Relaxed structures from a DFT study of C2 adsorbed on Si-terminated TaSi2(10-12)

They can include metastable forms and reference structures, such as a clean host or a free molecule. Learned potentials proposed many of the starting structures, and made any amorphous part.

A slab (C2Si60Ta27), relaxed in rev-vdW-DF2 with the first 45 atoms held:
89
Lattice="14.3049 0 0 -4.6427 10.6756 0 0 0 22.5" pbc="T T F"
Si 10.787 1.638 6
Si 6.519 2.264 6.038
Si -0.298 5.197 6
Si 9.74 5.822 6.038
Si 2.923 8.755 6
Si -1.344 9.381 6.038
Si 13.721 0.529 6.488
Si 2.636 4.087 6.488
Si 5.857 7.646 6.488
Ta 8.317 0.564 6.88
Si 4.068 1.101 6.86
Ta 11.538 4.123 6.88
Si 7.289 4.66 6.86
Ta 0.454 7.681 6.88
Si 10.509 8.218 6.86
Ta 0.257 3.004 7.31
Ta 3.478 6.563 7.31
Ta 6.698 10.121 7.31
Ta 1.67 0.107 7.74
Ta 4.891 3.665 7.74
Ta 8.112 7.224 7.74
Si 9.069 3.049 7.759
Si -2.015 6.607 7.759
Si 1.205 10.166 7.759
Si 12.182 1.921 8.132
Si 1.098 5.48 8.132
Si 4.319 9.038 8.132
Si 6.761 2.045 8.581
Si 2.493 2.671 8.62
Si 9.981 5.604 8.581
Si 5.714 6.229 8.62
Si -1.103 9.162 8.581
Si 8.935 9.788 8.62
Si 9.695 0.936 9.069
Si -1.389 4.494 9.069
Si 1.831 8.053 9.069
Si 0.042 1.508 9.442
Si 3.263 5.067 9.442
Si 6.483 8.625 9.442
Ta 4.291 0.971 9.461
Ta 7.512 4.53 9.461
Ta 10.733 8.088 9.461
Ta 10.536 3.411 9.891
Ta -0.548 6.97 9.891
Ta 2.672 10.528 9.891
Ta 11.932 0.507 10.283
Si 5.055 3.435 10.319
Ta 0.865 4.054 10.326
Si 8.276 6.996 10.324
Ta 4.089 7.631 10.301
Si -2.79 10.57 10.323
Si 8.178 2.319 10.695
Si 11.406 5.888 10.731
Si 0.315 9.421 10.703
Si 2.768 2.484 11.165
Si 12.756 3.087 11.235
Si 1.682 6.619 11.172
Si 4.912 10.197 11.161
Si 5.932 6.014 11.254
Si 9.13 9.583 11.265
Si 5.622 1.331 11.719
Si 8.911 4.915 11.733
Si -2.254 8.541 11.796
Ta 0.254 1.39 11.891
Ta 3.518 4.978 12.035
Ta 6.72 8.53 12.034
Si 10.365 1.909 12.155
Si 2.527 9.055 12.211
Si -0.65 5.449 12.276
Ta 6.566 3.78 12.394
Ta 9.753 7.352 12.425
Ta 3.206 0.339 12.516
Ta 7.884 0.911 12.835
Si 12.158 0.365 12.942
Ta 11.193 4.426 12.873
Si 4.34 7.436 12.93
Ta 0.041 8.042 12.852
Si 1.264 3.901 13.031
Si 4.218 2.726 13.232
Si 7.375 6.221 13.236
Si -3.82 9.873 13.419
Si 8.902 3.282 13.633
Si 1.873 6.422 13.594
Si -2.196 6.83 13.641
Si 4.965 9.852 13.574
Si 0.973 10.433 13.643
C 1.467 1.055 13.705
Si 13.048 2.542 13.822
C 0.683 2.276 13.9

A slab (C2Si60Ta27), relaxed in rev-vdW-DF2 with the first 45 atoms held:
89
Lattice="14.3049 0 0 -4.6427 10.6756 0 0 0 22.5" pbc="T T F"
Si 10.787 1.638 6
Si 6.519 2.264 6.038
Si -0.298 5.197 6
Si 9.74 5.822 6.038
Si 2.923 8.755 6
Si -1.344 9.381 6.038
Si 13.721 0.529 6.488
Si 2.636 4.087 6.488
Si 5.857 7.646 6.488
Ta 8.317 0.564 6.88
Si 4.068 1.101 6.86
Ta 11.538 4.123 6.88
Si 7.289 4.66 6.86
Ta 0.454 7.681 6.88
Si 10.509 8.218 6.86
Ta 0.257 3.004 7.31
Ta 3.478 6.563 7.31
Ta 6.698 10.121 7.31
Ta 1.67 0.107 7.74
Ta 4.891 3.665 7.74
Ta 8.112 7.224 7.74
Si 9.069 3.049 7.759
Si -2.015 6.607 7.759
Si 1.205 10.166 7.759
Si 12.182 1.921 8.132
Si 1.098 5.48 8.132
Si 4.319 9.038 8.132
Si 6.761 2.045 8.581
Si 2.493 2.671 8.62
Si 9.981 5.604 8.581
Si 5.714 6.229 8.62
Si -1.103 9.162 8.581
Si 8.935 9.788 8.62
Si 9.695 0.936 9.069
Si -1.389 4.494 9.069
Si 1.831 8.053 9.069
Si 0.042 1.508 9.442
Si 3.263 5.067 9.442
Si 6.483 8.625 9.442
Ta 4.291 0.971 9.461
Ta 7.512 4.53 9.461
Ta 10.733 8.088 9.461
Ta 10.536 3.411 9.891
Ta -0.548 6.97 9.891
Ta 2.672 10.528 9.891
Ta 11.949 0.496 10.326
Si 5.055 3.437 10.324
Ta 0.868 4.073 10.301
Si 8.294 7.012 10.322
Ta 4.069 7.624 10.283
Si -2.809 10.553 10.319
Si 8.185 2.329 10.731
Si 11.399 5.862 10.703
Si 0.314 9.436 10.695
Si 12.766 3.062 11.172
Si 1.691 6.639 11.161
Si 9.21 9.602 11.164
Si 4.892 10.204 11.235
Si 2.711 2.456 11.254
Si 5.909 6.025 11.265
Si 5.69 1.356 11.733
Si -2.242 8.448 11.72
Si 8.83 4.982 11.796
Ta 6.696 8.507 11.891
Ta 0.297 1.421 12.035
Ta 3.5 4.972 12.034
Si -0.693 5.495 12.211
Si 2.502 9.026 12.155
Si 10.434 1.89 12.276
Ta 3.345 0.222 12.394
Ta 6.532 3.794 12.424
Ta 9.648 7.456 12.515
Ta 0.02 8.027 12.835
Ta 7.972 0.866 12.873
Si 1.121 3.877 12.93
Ta 11.125 4.482 12.852
Si 4.295 7.483 12.943
Si 12.349 0.341 13.032
Si 4.154 2.663 13.237
Si -3.647 9.844 13.232
Si 7.266 6.313 13.419
Si 12.955 2.861 13.594
Si 8.887 3.271 13.64
Si 1.745 6.292 13.574
Si -2.248 6.873 13.642
Si 1.038 10.399 13.632
C 7.909 8.172 13.704
Si 5.185 9.661 13.821
C 7.125 9.393 13.9

A slab (C2Si60Ta27), relaxed in rev-vdW-DF2 with the first 45 atoms held:
89
Lattice="14.3049 0 0 -4.6427 10.6756 0 0 0 22.5" pbc="T T F"
Si 10.787 1.638 6
Si 6.519 2.264 6.038
Si -0.298 5.197 6
Si 9.74 5.822 6.038
Si 2.923 8.755 6
Si -1.344 9.381 6.038
Si 13.721 0.529 6.488
Si 2.636 4.087 6.488
Si 5.857 7.646 6.488
Ta 8.317 0.564 6.88
Si 4.068 1.101 6.86
Ta 11.538 4.123 6.88
Si 7.289 4.66 6.86
Ta 0.454 7.681 6.88
Si 10.509 8.218 6.86
Ta 0.257 3.004 7.31
Ta 3.478 6.563 7.31
Ta 6.698 10.121 7.31
Ta 1.67 0.107 7.74
Ta 4.891 3.665 7.74
Ta 8.112 7.224 7.74
Si 9.069 3.049 7.759
Si -2.015 6.607 7.759
Si 1.205 10.166 7.759
Si 12.182 1.921 8.132
Si 1.098 5.48 8.132
Si 4.319 9.038 8.132
Si 6.761 2.045 8.581
Si 2.493 2.671 8.62
Si 9.981 5.604 8.581
Si 5.714 6.229 8.62
Si -1.103 9.162 8.581
Si 8.935 9.788 8.62
Si 9.695 0.936 9.069
Si -1.389 4.494 9.069
Si 1.831 8.053 9.069
Si 0.042 1.508 9.442
Si 3.263 5.067 9.442
Si 6.483 8.625 9.442
Ta 4.291 0.971 9.461
Ta 7.512 4.53 9.461
Ta 10.733 8.088 9.461
Ta 10.536 3.411 9.891
Ta -0.548 6.97 9.891
Ta 2.672 10.528 9.891
Ta 11.949 0.503 10.343
Si 5.042 3.439 10.322
Ta 0.863 4.066 10.305
Si 8.277 7.006 10.308
Ta 4.072 7.627 10.282
Si -2.795 10.566 10.32
Si 8.179 2.324 10.701
Si 11.414 5.873 10.695
Si 0.31 9.441 10.7
Si 9.232 9.611 11.097
Si 12.768 3.074 11.2
Si 5.908 6.032 11.248
Si 1.689 6.636 11.17
Si 4.911 10.171 11.152
Si 2.712 2.462 11.26
Si 5.641 1.363 11.721
Si 8.881 4.918 11.715
Si -2.234 8.489 11.748
Ta 0.279 1.405 12.008
Ta 3.509 4.972 12.029
Ta 6.757 8.519 12.032
Si 10.387 1.922 12.164
Si -0.685 5.48 12.218
Si 2.528 9.039 12.203
Ta 3.331 0.236 12.41
Ta 6.535 3.793 12.421
Ta 9.718 7.391 12.385
Ta 7.919 0.903 12.833
Ta 11.134 4.443 12.836
Ta 0.03 8.03 12.837
Si 4.327 7.432 12.914
Si 1.134 3.803 12.951
Si 12.298 0.136 13.082
Si 4.124 2.664 13.265
Si -3.907 9.829 13.264
Si 7.314 6.143 13.359
Si 12.68 2.509 13.605
Si 8.871 3.287 13.621
Si 1.665 6.199 13.568
Si -2.243 6.844 13.617
Si 5.041 9.889 13.575
Si 1.012 10.423 13.626
C 8.519 8.99 13.714
C 7.99 7.742 13.839

A slab (C2Si60Ta27), relaxed in rev-vdW-DF2 with the first 45 atoms held:
89
Lattice="14.3049 0 0 -4.6427 10.6756 0 0 0 22.5" pbc="T T F"
Si 10.787 1.638 6
Si 6.519 2.264 6.038
Si -0.298 5.197 6
Si 9.74 5.822 6.038
Si 2.923 8.755 6
Si -1.344 9.381 6.038
Si 13.721 0.529 6.488
Si 2.636 4.087 6.488
Si 5.857 7.646 6.488
Ta 8.317 0.564 6.88
Si 4.068 1.101 6.86
Ta 11.538 4.123 6.88
Si 7.289 4.66 6.86
Ta 0.454 7.681 6.88
Si 10.509 8.218 6.86
Ta 0.257 3.004 7.31
Ta 3.478 6.563 7.31
Ta 6.698 10.121 7.31
Ta 1.67 0.107 7.74
Ta 4.891 3.665 7.74
Ta 8.112 7.224 7.74
Si 9.069 3.049 7.759
Si -2.015 6.607 7.759
Si 1.205 10.166 7.759
Si 12.182 1.921 8.132
Si 1.098 5.48 8.132
Si 4.319 9.038 8.132
Si 6.761 2.045 8.581
Si 2.493 2.671 8.62
Si 9.981 5.604 8.581
Si 5.714 6.229 8.62
Si -1.103 9.162 8.581
Si 8.935 9.788 8.62
Si 9.695 0.936 9.069
Si -1.389 4.494 9.069
Si 1.831 8.053 9.069
Si 0.042 1.508 9.442
Si 3.263 5.067 9.442
Si 6.483 8.625 9.442
Ta 4.291 0.971 9.461
Ta 7.512 4.53 9.461
Ta 10.733 8.088 9.461
Ta 10.536 3.411 9.891
Ta -0.548 6.97 9.891
Ta 2.672 10.528 9.891
Ta 11.935 0.51 10.282
Si 5.068 3.449 10.32
Ta 0.866 4.061 10.345
Si 8.262 6.998 10.322
Ta 4.083 7.624 10.305
Si -2.807 10.565 10.309
Si 8.174 2.324 10.699
Si 11.399 5.883 10.701
Si 0.33 9.432 10.696
Si 2.791 2.494 11.096
Si 12.774 3.053 11.152
Si 1.684 6.632 11.2
Si 9.128 9.59 11.247
Si 4.91 10.195 11.17
Si 5.933 6.021 11.259
Si 5.63 1.371 11.747
Si 8.862 4.921 11.721
Si -2.203 8.477 11.716
Ta 0.316 1.401 12.031
Ta 3.5 4.963 12.008
Ta 6.73 8.531 12.029
Si 10.391 1.922 12.203
Si -0.699 5.481 12.163
Si 2.536 9.038 12.219
Ta 3.276 0.276 12.387
Ta 6.552 3.795 12.409
Ta 9.755 7.352 12.421
Ta 7.894 0.913 12.836
Ta 11.14 4.462 12.834
Ta 0.05 8.001 12.837
Si 12.19 0.318 12.913
Si 4.355 7.362 12.95
Si 1.215 3.688 13.089
Si 3.963 2.712 13.261
Si 7.344 6.223 13.265
Si -3.772 9.702 13.359
Si 12.91 2.777 13.575
Si 8.875 3.305 13.625
Si 1.594 6.065 13.604
Si -2.214 6.846 13.622
Si 4.887 9.759 13.568
Si 0.979 10.402 13.617
C 2.072 1.874 13.711
C 1.546 0.625 13.84

A slab (C2Si60Ta27), relaxed in rev-vdW-DF2 with the first 45 atoms held:
89
Lattice="14.3049 0 0 -4.6427 10.6756 0 0 0 22.5" pbc="T T F"
Si 10.787 1.638 6
Si 6.519 2.264 6.038
Si -0.298 5.197 6
Si 9.74 5.822 6.038
Si 2.923 8.755 6
Si -1.344 9.381 6.038
Si 13.721 0.529 6.488
Si 2.636 4.087 6.488
Si 5.857 7.646 6.488
Ta 8.317 0.564 6.88
Si 4.068 1.101 6.86
Ta 11.538 4.123 6.88
Si 7.289 4.66 6.86
Ta 0.454 7.681 6.88
Si 10.509 8.218 6.86
Ta 0.257 3.004 7.31
Ta 3.478 6.563 7.31
Ta 6.698 10.121 7.31
Ta 1.67 0.107 7.74
Ta 4.891 3.665 7.74
Ta 8.112 7.224 7.74
Si 9.069 3.049 7.759
Si -2.015 6.607 7.759
Si 1.205 10.166 7.759
Si 12.182 1.921 8.132
Si 1.098 5.48 8.132
Si 4.319 9.038 8.132
Si 6.761 2.045 8.581
Si 2.493 2.671 8.62
Si 9.981 5.604 8.581
Si 5.714 6.229 8.62
Si -1.103 9.162 8.581
Si 8.935 9.788 8.62
Si 9.695 0.936 9.069
Si -1.389 4.494 9.069
Si 1.831 8.053 9.069
Si 0.042 1.508 9.442
Si 3.263 5.067 9.442
Si 6.483 8.625 9.442
Ta 4.291 0.971 9.461
Ta 7.512 4.53 9.461
Ta 10.733 8.088 9.461
Ta 10.536 3.411 9.891
Ta -0.548 6.97 9.891
Ta 2.672 10.528 9.891
Ta 11.946 0.505 10.312
Si 5.045 3.445 10.312
Ta 0.866 4.074 10.302
Si 8.257 6.995 10.301
Ta 4.077 7.629 10.291
Si -2.81 10.561 10.354
Si 8.185 2.325 10.692
Si 11.408 5.884 10.694
Si 0.336 9.418 10.672
Si 9.207 9.565 11.143
Si 2.715 2.478 11.234
Si 12.789 3.065 11.187
Si 1.683 6.638 11.167
Si 4.912 10.184 11.16
Si 5.913 6.023 11.252
Si 5.688 1.365 11.693
Si 8.866 4.903 11.714
Si -2.246 8.491 11.733
Ta 3.499 4.979 12.024
Ta 0.287 1.351 12.107
Ta 6.744 8.521 12.054
Si 10.362 1.962 12.177
Si -0.702 5.5 12.219
Si 2.533 9.047 12.204
Ta 3.401 0.269 12.393
Ta 6.545 3.794 12.377
Ta 9.725 7.305 12.375
Ta 7.923 0.922 12.843
Ta 11.14 4.468 12.832
Ta 0.031 8.063 12.841
Si 1.086 3.865 12.938
Si 4.354 7.421 12.93
Si 12.105 0.327 12.955
Si 4.204 2.695 13.214
Si 7.342 6.179 13.242
Si 12.758 2.647 13.624
Si 8.864 3.322 13.629
Si 1.706 6.262 13.581
Si -2.24 6.885 13.624
Si 9.293 9.499 13.59
Si 4.997 9.861 13.574
Si 1.047 10.447 13.633
C 1.791 0.399 13.717
C 0.655 0.181 14.277
